Cubic K2RuI6 from first principles

This crystal was derived from Rb2RuI6 (Fm-3m; itself a constructed crystal) by replacing Rb by K.

Structure relaxed by r2SCAN in the program VASP. Relaxed separately: PBEsol (GPAW) and the machine-learned potential MACE-MPA-0.

Computing times, on virtual CPUs of a shared Intel Xeon server
Method | k-points | One run
r2SCAN (VASP) | 5×5×5 | not given
r2SCAN (GPAW) | 5×5×5 | 17 min on 8 CPUs
PBEsol (GPAW) | 5×5×5 | 2.9 min on 4 CPUs
SCAN+rVV10 (VASP) | 5×5×5 | not given
MS2 (VASP) | 5×5×5 | not given
HSE06 (Quantum ESPRESSO) | 3×3×3 | not given
MACE-MPA-0 | n/a | 2.1 s on 1 CPU
PBEsol+DMFT (w2dynamics) | 6×6×6 | not given
One run is the wall time to compute the 9-atom cell from scratch, at fixed geometry with those k-points, plus any analysis of its bands, orbitals and charges, which differs between methods. DMFT's k-points and times are for primitive cells, which can have fewer atoms, and one run covers its bands and all the iterations of its loop.

A machine-learned potential finds that this structure, once disturbed, distorts and gains at least 14 meV per atom. r2SCAN often misses the gap of magnetic compounds like this one. The formation energy's elemental references include the I2 molecule. The spins were started parallel, and another order may lie lower. A review of the runs doubts the spin moment per atom from PBEsol (GPAW), as the smearing may have much effect on the result.

data_K2RuI6
_symmetry_space_group_name_H-M 'Fm-3m'
_symmetry_Int_Tables_number 225
_cell_length_a 11.213
_cell_length_b 11.213
_cell_length_c 11.213
_cell_angle_alpha 90
_cell_angle_beta 90
_cell_angle_gamma 90
loop_
_atom_site_label
_atom_site_fract_x
_atom_site_fract_y
_atom_site_fract_z
K1 0.25 0.25 0.25
Ru1 0 0 0
I1 0 0 0.2411

At 0 K, MACE-MPA-0 finds it unstable, with imaginary vibration at the zone centre (down to 28i cm⁻¹).

Property | Method and value
Formation energy (eV/atom) | r2SCAN gives −0.941, PBEsol gives −0.855, MACE-MPA-0 gives −0.827
Spin moment per atom (μB) | r2SCAN gives 0.22, PBEsol gives 0.22
Volume per atom (Å³) | r2SCAN gives 39.16, PBEsol gives 36.40, MACE-MPA-0 gives 40.61
Bulk modulus (GPa) | MACE-MPA-0 gives 9

It has no band gap in r2SCAN. The hybrid revPBE0 in the program VASP has no result, as it ends with partly filled bands, in which exact exchange at long range can trap a run. The hybrid HSE06 in the program VASP has no result, as it failed a test of convergence. Dynamical mean-field theory (PBEsol+DMFT in w2dynamics; U = 4.8 eV and J = 0.62 eV on Ru d; a static U of 3 eV on I p) describes the paramagnet at 600 K. Such results depend on U and J, and a gap is typically 0.6 eV off. The paramagnet is an insulator, whose states are 34% Ru d just below the gap and 79% just above. It has a gap of about 0.3 eV and unscreened d moments of up to 1.8 μB.